Relaxed crystal structures

Hf2Ti3BN4 (C2/m), relaxed in r2SCAN:
{"group": "I2/m", "cell": {"a": 7.052, "b": 4.392, "c": 6.973, "beta": 89.81}, "sites": [["Ti", "2a", 0, 0, 0], ["B", "2b", 0, 0.5, 0], ["Hf", "4i", 0.1953, 0, 0.4007], ["Ti", "4i", 0.6036, 0, 0.2065], ["N", "4i", 0.1043, 0, 0.7032], ["N", "4i", 0.3018, 0, 0.0982]]}

Hf2ZnN (P63/mmc), relaxed in PBEsol:
{"group": "P6_3/mmc", "cell": {"a": 3.202, "c": 13.743}, "sites": [["Hf", "4f", "1/3", "2/3", 0.0892], ["Zn", "2d", "1/3", "2/3", 0.75], ["N", "2a", 0, 0, 0]]}

Hf2TiN2 (Immm), relaxed in r2SCAN:
{"group": "Immm", "cell": {"a": 3.101, "b": 9.157, "c": 4.572}, "sites": [["Ti", "2a", 0, 0, 0], ["Hf", "4g", 0, 0.3288, 0], ["N", "4h", 0, 0.3365, 0.5]]}
